Relaxed structures: amorphous Al37Hf35La28 oxide

A learned potential made each cell by melting and quenching, and DFT then relaxed it at 0 K.

A cell of the glass, with its volume free (Al13Hf13La11O62), relaxed in r2SCAN+rVV10:
99
Lattice="10.9759 0 0 0 10.9759 0 0 0 10.9759" pbc="T T T"
O 5.785 10.579 0.212
O 6.865 2.36 0.28
O 4.958 4.346 0.328
Hf 3.002 4.925 0.561
O 9.798 6.517 0.605
O 8.602 0.041 0.722
O 9.064 3.95 0.667
O 1.282 0.875 0.953
O 7.451 8.489 1.219
O 1.075 5.093 1.312
O 2.997 6.929 1.282
Al 5.901 3.382 1.431
Hf 3.115 1.737 1.523
Hf 0.668 7.107 1.53
Hf 6.903 0.692 1.596
O 10.877 9.019 1.553
La 10.073 2.023 1.932
O 5.188 1.833 2.09
Hf 8.841 5.451 2.146
O 3.115 3.584 2.151
Hf 9.106 9.452 2.237
O 4.8 8.772 2.261
O 6.923 4.285 2.52
Al 6.457 8.354 2.744
O 3.139 0.391 2.925
O 7.856 1.844 2.918
O 9.884 0.101 3.13
O 10.491 6.246 3.102
O 7.65 6.883 3.078
O 7.07 10.115 3.105
O 1.562 7.871 3.287
La 1.165 10.26 3.294
Hf 3.584 7.773 3.475
O 0.741 2.118 3.557
O 9.312 4.014 3.562
La 1.681 4.308 3.872
O 3.619 5.887 3.969
O 9.488 8.836 4.16
Hf 7.556 3.336 4.346
La 4.935 10.826 4.259
O 5.71 7.821 4.413
Al 6.958 6.61 4.683
O 6.259 5.015 4.946
O 3.27 9.215 4.915
O 3.778 3.562 5.104
Al 0.342 1.683 5.236
Al 4.531 5.101 5.239
O 6.716 1.695 5.349
La 10.454 7.09 5.273
La 8.683 10.655 5.5
O 0.666 10.954 5.486
O 9.645 1.882 5.789
O 8.132 6.893 5.942
O 1.521 2.703 6.012
O 1.334 5.391 5.993
O 3.875 0.846 6.204
O 6.352 10.129 6.224
O 8.262 4.169 6.337
Al 3.491 2.565 6.483
O 4.162 5.959 6.765
O 0.934 8.018 7.005
La 2.208 10.191 7.038
Hf 5.902 0.953 7.171
Al 1.221 4.006 7.249
Al 8.103 5.698 7.32
O 5.144 2.774 7.45
Hf 2.359 6.616 7.465
Hf 8.971 2.747 7.551
O 9.578 10.012 7.65
La 5.688 8.338 7.652
O 7.782 1.062 7.952
O 2.781 3.265 8.001
O 10.756 3.369 8.006
O 6.644 6.287 8.091
O 9.576 6.114 8.154
O 3.279 8.274 8.272
O 1.299 5.37 8.485
O 4.922 10.703 8.514
La 5.306 4.619 8.844
O 7.822 3.931 8.94
O 1.763 0.773 8.968
La 10.273 8.059 9.023
Al 2.545 2.266 9.422
Hf 8.976 10.923 9.367
O 7.777 9.278 9.502
O 3.47 5.944 9.731
O 9.385 1.951 9.773
O 10.754 10.212 10.016
La 10.78 4.767 10.079
O 5.26 8.17 10.112
Al 4.389 10.868 10.156
Al 8.177 3.058 10.404
O 1.182 7.522 10.429
Hf 3.265 7.867 10.401
O 3.812 1.536 10.518
Al 1.319 10.862 10.462
O 1.972 3.43 10.577
O 2.897 9.931 10.618
Al 6.611 9.03 10.784

A cell of the glass, with its volume free (Al14Hf13La10O62), relaxed in r2SCAN+rVV10:
99
Lattice="10.9358 0 0 0 10.9358 0 0 0 10.9358" pbc="T T T"
O 5.497 1.492 0.162
O 2.813 1.571 0.155
O 3.647 4.023 0.182
O 9.155 9.535 0.212
O 7.687 4.182 0.315
O 0.981 10.32 0.346
Hf 10.295 0.596 0.544
Al 8.44 5.659 0.809
La 4.968 7.678 0.916
O 2.906 8.697 0.957
Hf 4.032 0.593 1.432
O 8.262 0.936 1.491
O 7.591 6.984 1.627
La 6.596 2.845 1.727
O 1.705 3.682 1.721
Hf 0.736 5.571 1.653
O 0.045 7.587 1.684
O 9.678 5.038 1.911
O 2.683 6.189 1.936
Hf 9.12 8.528 1.863
O 5.449 10.075 1.902
Hf 1.369 9.179 2.122
Hf 3.64 4.496 2.203
O 10.638 1.608 2.275
O 5.569 5.141 2.319
O 4.227 2.351 2.542
O 10.42 9.959 2.678
O 2.526 10.93 2.757
Al 9.041 1.491 2.976
Al 6.679 6.285 3.023
O 7.933 9.181 3.314
O 8.307 3.019 3.351
La 1.417 2.358 3.617
O 0.557 5.201 3.638
O 5.743 7.616 3.633
O 1.78 8.687 3.936
Hf 6.163 10.072 3.857
O 5.8 1.072 4.079
Hf 9.545 4.56 4.085
O 7.938 5.852 4.059
O 3.57 3.97 4.239
O 9.051 0.64 4.522
Al 4.532 2.322 4.491
Al 10.308 10.311 4.479
O 4.419 9.387 4.762
Hf 2.617 10.316 4.885
O 0.768 0.301 5.034
O 10.514 2.89 4.952
O 3.318 6.592 5.106
Al 4.713 7.649 5.085
O 3.166 1.4 5.198
O 10.138 8.761 5.249
La 0.985 7.028 5.452
La 8.175 7.714 5.547
O 9.886 5.782 5.691
Al 9.05 2.051 5.753
O 6.708 9.621 5.848
O 5.252 3.36 5.944
O 8.33 3.709 6.036
Hf 3.898 4.993 6.123
O 5.555 6.655 6.329
O 2.159 9.18 6.442
O 7.501 1.373 6.514
O 2.022 4.386 6.523
La 1.227 2.106 7.039
Al 9.112 4.997 7.135
Al 6.857 10.793 7.125
O 9.934 1.562 7.236
Hf 6.604 2.941 7.359
O 8.666 6.761 7.679
O 0.81 6.774 7.847
Al 1.711 9.853 7.947
O 10.586 4.274 7.983
O 2.61 0.455 8.172
O 5.745 0.725 8.244
O 3.648 5.415 8.246
O 8.124 10.093 8.157
O 10.933 10.2 8.248
Al 9.51 0.252 8.299
O 7.722 4.35 8.31
Hf 1.536 5.081 8.46
La 6.51 6.804 8.629
O 5.149 3.197 8.828
O 2.363 3.054 9.01
La 10.267 7.971 9.169
O 1.948 8.717 9.229
Hf 3.993 1.444 9.359
Al 4.421 4.591 9.663
O 9.061 1.048 9.831
La 9.526 3.562 9.915
O 6.291 8.477 10.17
O 5.356 5.914 10.316
O 9.276 6.364 10.424
O 4.038 10.505 10.398
O 0.985 4.878 10.485
Al 2.486 9.687 10.505
La 6.943 10.647 10.455
O 0.295 2.196 10.683
Al 1.893 3.128 10.861

A cell of the glass, with its volume free (Al13Hf13La11O62), relaxed in r2SCAN+rVV10:
99
Lattice="11.1738 0 0 0 11.1738 0 0 0 11.1738" pbc="T T T"
O 7.618 5.682 0.047
O 5.861 3.087 0.097
Hf 10.949 3.435 0.116
Al 5.644 8.942 0.167
O 4.147 8.185 0.431
O 0.279 8.91 0.527
O 8.881 3.282 0.765
O 10.77 5.46 0.957
Hf 2.274 8.636 0.974
Al 9.784 9.205 0.985
O 6.836 0.954 1.168
La 2.094 1.186 1.268
La 2.05 5.16 1.561
Hf 8.87 5.63 1.588
O 9.084 7.68 1.559
O 6.574 9.149 1.59
Al 5.169 3.234 1.688
Al 7.897 2.205 1.821
O 0.878 3.118 1.797
O 4.22 1.769 1.915
O 4.333 4.725 1.987
O 2.098 7.325 2.538
O 2.989 10.055 2.534
O 9.449 9.936 2.569
La 5.348 10.955 2.683
O 6.59 3.111 2.839
O 9.166 1.719 2.97
O 7.666 6.372 3.121
Hf 7.792 8.548 3.106
O 1.04 0.444 3.33
O 9.234 4.512 3.325
Hf 10.274 0.168 3.694
La 5.398 5.888 3.712
Al 2.018 10.306 4.023
O 5.956 8.022 4.119
O 7.176 10.337 4.103
Al 9.405 3.032 4.274
O 1.771 5.045 4.315
Hf 1.497 7.194 4.428
O 0.788 9.156 4.446
Al 6.312 2.732 4.626
O 5.526 1.158 4.749
Hf 9.018 5.956 4.925
O 10.81 6.83 4.881
O 8.522 7.992 4.95
O 10.69 1.969 5.078
O 7.976 2.529 5.219
O 5.374 4.09 5.26
Hf 1.039 3.548 5.406
O 9.63 10.795 5.434
O 10.142 4.242 5.545
Al 6.382 10.995 5.517
O 2.96 7.766 5.598
O 2.915 10.567 5.582
O 7.128 5.917 5.797
O 2.434 2.303 6.015
Hf 6.69 7.989 6.089
O 5.409 9.667 6.127
Al 3.762 9.083 6.414
Hf 9.139 1.206 6.637
La 10.2 8.712 6.584
Al 2.956 0.792 6.671
O 7.199 0.555 6.908
Hf 5.715 5.043 7.142
O 9.555 6.286 7.112
O 5.157 7.085 7.069
O 0.938 4.182 7.311
O 7.894 8.906 7.338
O 4.487 0.809 7.61
Hf 10.155 4.509 7.63
O 9.103 2.822 7.829
O 6.138 3.205 7.801
Al 6.058 1.509 7.888
O 9.689 11.129 8.075
O 2.07 0.57 8.237
O 3.605 9.221 8.194
O 4 4.981 8.319
O 0.351 8.598 8.489
O 6.987 5.626 8.659
La 2.667 3.171 8.864
La 3.946 7.11 9.277
La 7.804 10.083 9.296
Hf 3.605 10.907 9.375
O 6.729 1.225 9.478
O 10.108 4.551 9.645
La 0.17 10.672 9.654
La 7.614 3.627 9.803
O 8.93 7.823 9.826
Al 7.519 6.821 9.861
La 11.031 6.922 10.005
O 6.229 8.032 9.969
O 3.911 1.545 10.287
O 1.59 4.194 10.541
O 0.43 1.65 10.697
O 5.31 10.567 10.668
O 2.372 10.358 10.849
Al 5.674 1.288 10.937
O 2.065 7.02 10.878
O 9.339 10.365 10.93

A cell of the glass, with its volume free (Al14Hf13La10O62), relaxed in r2SCAN+rVV10:
99
Lattice="10.7514 0 0 0 10.7514 0 0 0 10.7514" pbc="T T T"
Al 8.102 4.236 0
O 4.816 0.93 0.071
Al 9.744 6.971 0.129
La 0.895 4.008 0.391
Hf 0.889 9.25 0.739
Al 6.516 0.417 0.883
O 9.178 5.415 0.896
O 2.25 1.872 0.982
O 8.198 10.267 0.954
O 4.866 6.48 1.086
O 4.923 3.497 1.244
Al 4.006 1.987 1.256
O 8.102 3.263 1.454
O 10.523 7.726 1.592
Hf 9.221 1.372 1.818
O 5.594 9.852 1.781
O 0.151 0.014 2.023
O 2.51 4.617 1.974
O 2.455 9.548 2.119
O 10.475 3.073 2.218
O 6.868 1.228 2.443
Al 9.289 4.416 2.364
La 6.862 7.985 2.364
O 3.945 1.219 2.855
Hf 4.334 5.989 2.929
Hf 1.871 0.737 2.96
O 10.65 5.506 3.032
O 2.467 6.898 3.077
Al 1.617 5.41 3.184
Al 10.314 7.226 3.266
La 6.416 3.397 3.4
O 6.329 5.879 3.389
O 4.689 7.904 3.539
O 8.73 7.663 3.732
Hf 5.557 0.073 3.78
O 9.371 1.339 3.788
O 8.536 4.309 3.93
O 1.739 2.353 4.135
O 4.271 4.217 4.126
Hf 2.839 8.656 4.076
O 6.988 9.634 4.442
O 0.597 7.806 4.571
O 1.619 10.347 4.592
Al 2.883 3.471 4.832
La 10.422 3.316 4.878
O 1.752 4.89 4.882
La 9.587 9.976 4.909
O 4.17 10.055 5.082
O 6.025 1.609 5.224
La 7.712 6.378 5.528
O 2.885 7.482 5.761
O 6.743 3.916 5.885
O 9.923 5.74 5.983
Al 7.616 2.305 6.234
Hf 1.045 6.527 6.17
O 8.361 0.709 6.315
O 3.167 2.687 6.422
O 8.814 8.605 6.562
Hf 5.185 3.075 6.877
O 9.138 3.174 6.851
La 2.62 0.024 7.044
O 4.277 4.933 7.047
La 6.575 9.981 6.953
O 6.1 7.492 7.127
O 0.832 4.438 7.289
Hf 4.11 7.08 7.333
O 0.16 10.542 7.395
O 0.44 7.81 7.688
O 6.811 2.208 7.843
O 4.758 0.789 7.927
Hf 9.699 4.839 7.941
Al 9.948 9.111 7.9
O 8.191 6.102 8.031
O 2.307 6.236 7.977
Hf 2.628 4.047 8.109
O 3.653 8.884 8.095
La 9.212 1.423 8.637
O 8.512 9.964 8.669
O 1.698 2.399 8.988
O 4.715 3.261 8.986
Hf 6.748 6.952 9.119
Al 1.273 7.121 9.117
Al 5.631 1.659 9.266
O 4.771 6.616 9.267
O 9.232 3.713 9.539
O 10.734 6.011 9.669
O 6.393 8.958 9.667
O 2.766 4.736 9.987
O 10.153 8.679 10.018
O 6.711 5.077 10.141
O 1.903 10.375 10.096
O 7.15 1.356 10.211
Al 8.212 9.273 10.241
Al 1.415 1.258 10.277
O 2.023 7.798 10.531
La 4.088 9.049 10.49
Hf 4.681 4.89 10.561
O 10.452 1.497 10.705
O 8.05 7.514 10.711
